Relaxed structures: P63mc MgTe(10-10) on R-3c Ga2O3(10-11)

2 cells of MgTe(10-10) on 3 of Ga2O3(10-11), with [1-21-3] along [2-31-1]; the film is strained by +3.2% and +0.6% in the plane and −1.9% along its normal. The learned potential PET-MAD placed the film on the substrate, for up to three pairs of terminations. DFT then relaxed up to 6 Å on each side of the interface, with the rest of the substrate held and the rest of the film rigid, and the same atoms of each slab alone.

The interface (54 Ga, 20 Mg, 81 O and 20 Te atoms), relaxed in r2SCAN+rVV10:
175
Lattice="-7.4782 -4.6996 0 7.4782 -4.6996 0 0 0 50.4" pbc="T T F"
O -3.947 -4.871 7.232
O 1.039 -4.871 7.232
O 6.024 -4.871 7.232
Ga -2.439 -5.471 7.976
Ga 2.547 -5.471 7.976
Ga 0.054 -0.772 7.976
O -1.2 -6.835 8.084
O 3.785 -6.835 8.084
O 1.293 -2.135 8.084
Ga -4.686 -3.731 8.44
Ga 0.299 -3.731 8.44
Ga 5.285 -3.731 8.44
O 0.962 -8.674 8.723
O -1.531 -3.975 8.723
O 3.455 -3.975 8.723
O -3.278 -6.249 9.539
O 1.707 -6.249 9.539
O -0.786 -1.55 9.539
Ga 0.027 -7.081 9.638
Ga -2.466 -2.381 9.638
Ga 2.52 -2.381 9.638
O -1.404 -8.447 10.203
O -3.897 -3.748 10.203
O 1.088 -3.748 10.203
Ga -2.497 -5.106 10.786
Ga 2.489 -5.106 10.786
Ga -0.004 -0.406 10.786
O -0.738 -5.824 10.978
O 4.247 -5.824 10.978
O 1.755 -1.125 10.978
O 0.776 -8.077 11.445
O -1.717 -3.377 11.445
O 3.269 -3.377 11.445
Ga -4.978 -4.096 11.801
Ga 0.008 -4.096 11.801
Ga 4.993 -4.096 11.801
O -3.5 -5.457 12.321
O 1.485 -5.457 12.321
O -1.008 -0.758 12.321
Ga 0 -6.817 12.695
Ga -2.493 -2.117 12.695
Ga 2.493 -2.117 12.695
O -1.736 -7.562 13.07
O -4.229 -2.862 13.07
O 0.756 -2.862 13.07
O -5.742 -5.071 13.509
O -0.756 -5.071 13.509
O 4.229 -5.071 13.509
Ga -2.493 -5.816 13.885
Ga 2.493 -5.816 13.885
Ga 0 -1.116 13.885
O 0.98 -7.161 14.317
O -1.513 -2.461 14.317
O 3.473 -2.461 14.317
Ga -4.986 -3.806 14.75
Ga 0 -3.806 14.75
Ga 4.986 -3.806 14.75
O -3.249 -4.551 15.126
O 1.736 -4.551 15.126
O 6.722 -4.551 15.126
O -1.736 -6.76 15.564
O 3.249 -6.76 15.564
O 0.756 -2.06 15.564
Ga 0 -7.505 15.94
Ga -2.493 -2.805 15.94
Ga 2.493 -2.805 15.94
O -5.966 -4.15 16.373
O -0.98 -4.15 16.373
O 4.005 -4.15 16.373
Ga -2.493 -5.495 16.805
Ga 2.493 -5.495 16.805
Ga 0 -0.795 16.805
O -4.229 -6.24 17.181
O 0.756 -6.24 17.181
O -1.736 -1.54 17.181
O -0.756 -8.448 17.62
O -3.249 -3.749 17.62
O 1.736 -3.749 17.62
Ga -4.986 -4.494 17.995
Ga 0 -4.494 17.995
Ga 4.986 -4.494 17.995
O -1.513 -5.838 18.428
O 3.473 -5.838 18.428
O 0.98 -1.139 18.428
Ga 0 -7.183 18.86
Ga -2.493 -2.484 18.86
Ga 2.493 -2.484 18.86
O 1.736 -7.928 19.236
O -0.756 -3.229 19.236
O 4.229 -3.229 19.236
O -4.229 -5.437 19.675
O 0.756 -5.437 19.675
O 5.742 -5.437 19.675
Ga -2.498 -6.177 20.044
Ga 2.492 -6.185 20.051
Ga 0.009 -1.464 20.071
O -0.992 -7.529 20.464
O -3.47 -2.829 20.484
O 1.508 -2.81 20.468
Ga -4.983 -4.184 20.919
Ga -0.027 -4.168 20.881
Ga 4.974 -4.185 20.899
O -6.71 -4.92 21.321
O -1.742 -4.929 21.286
O 3.263 -4.941 21.295
O -3.267 -7.16 21.728
O 1.728 -7.169 21.729
O -0.768 -2.427 21.761
Ga -0.014 -7.893 22.047
Ga -2.498 -3.181 22.112
Ga 2.476 -3.214 22.077
O 0.998 -4.518 22.436
O -3.983 -4.518 22.531
O 6.008 -4.529 22.51
Ga 2.51 -5.954 23.012
Ga -2.514 -5.915 22.985
Ga -0.029 -1.219 23.076
O -0.784 -6.649 23.323
O 4.248 -6.6 23.363
O 1.676 -1.998 23.366
O -1.681 -4.199 23.798
O 3.226 -4.172 23.831
O -6.651 -4.313 23.934
Ga 0.097 -4.894 24.029
Ga 4.988 -4.827 24.081
Ga -4.826 -4.813 24.222
O 1.407 -6.258 24.464
O -3.523 -6.23 24.574
O -1.15 -1.527 24.725
Ga 0.136 -7.56 24.931
Ga 2.247 -2.929 24.952
Ga -2.406 -2.996 25.084
O -1.646 -8.355 25.284
O 0.731 -3.908 25.44
O -4.182 -3.52 25.368
Mg -2.603 -6.846 26.25
Mg -0.797 -0.51 26.434
Te 1.912 -1.552 27.149
Mg 1.058 -4.459 27.328
Mg -4.582 -3.405 27.302
Te 4.014 -5.288 27.382
Te 0.226 -7.331 27.51
Te -1.84 -4.253 27.458
Mg 4.444 -4.38 30.139
Mg -2.761 -4.297 30.232
Te 1.649 -4.299 30.177
Te -5.482 -4.279 30.292
Te -1.88 -6.657 31.354
Mg 0.924 -6.659 31.392
Te -1.88 -1.958 31.354
Mg 0.924 -1.959 31.392
Mg -2.815 -6.657 33.981
Te 1.858 -6.661 34.022
Mg -2.815 -1.957 33.981
Te 1.858 -1.962 34.022
Te -1.88 -4.307 35.221
Te 5.598 -4.307 35.221
Mg -6.554 -4.309 35.259
Mg 0.924 -4.309 35.259
Mg -2.815 -4.307 37.849
Mg 4.664 -4.307 37.849
Te -5.62 -4.311 37.889
Te 1.858 -4.311 37.889
Te -1.912 -6.657 39.1
Mg 0.889 -6.66 39.067
Te -1.912 -1.958 39.1
Mg 0.889 -1.96 39.067
Te 1.783 -6.663 41.735
Te 1.783 -1.964 41.735
Mg -2.808 -6.665 41.802
Mg -2.808 -1.965 41.802
Mg 0.419 -9.012 42.322
Mg 0.419 -4.313 42.322
Te -2.119 -4.316 43.136
Te 5.359 -4.316 43.136

The strained slab of P63mc MgTe(10-10) alone (20 Mg and 20 Te atoms), relaxed in r2SCAN+rVV10:
40
Lattice="-7.4782 -4.6996 0 7.4782 -4.6996 0 0 0 30.24" pbc="T T F"
Te 1.622 -6.771 6.606
Te 1.621 -2.071 6.606
Mg -3.319 -6.765 7.412
Mg 4.16 -6.765 7.412
Mg -6.551 -4.42 7.937
Mg 0.925 -4.42 7.938
Te -1.958 -4.415 8.007
Te 5.521 -4.415 8.006
Te -5.664 -4.411 10.645
Te 1.814 -4.412 10.645
Mg -2.865 -4.409 10.671
Mg 4.614 -4.409 10.671
Te -1.895 -6.759 11.853
Mg 0.909 -6.76 11.891
Te -1.896 -2.059 11.853
Mg 0.909 -2.061 11.891
Mg -2.83 -6.758 14.48
Te 1.843 -6.763 14.521
Mg -2.83 -2.059 14.48
Te 1.843 -2.063 14.521
Te -1.895 -4.409 15.72
Te 5.583 -4.409 15.72
Mg -6.57 -4.41 15.758
Mg 0.909 -4.41 15.758
Mg -2.83 -4.409 18.347
Mg 4.648 -4.409 18.347
Te -5.635 -4.413 18.388
Te 1.843 -4.413 18.388
Te -1.927 -6.759 19.599
Mg 0.874 -6.762 19.566
Te -1.927 -2.059 19.599
Mg 0.874 -2.062 19.566
Te 1.768 -6.765 22.234
Te 1.768 -2.065 22.234
Mg -2.824 -6.766 22.3
Mg -2.824 -2.067 22.3
Mg 0.404 -9.114 22.821
Mg 0.404 -4.414 22.821
Te -2.134 -4.418 23.634
Te 5.344 -4.418 23.634
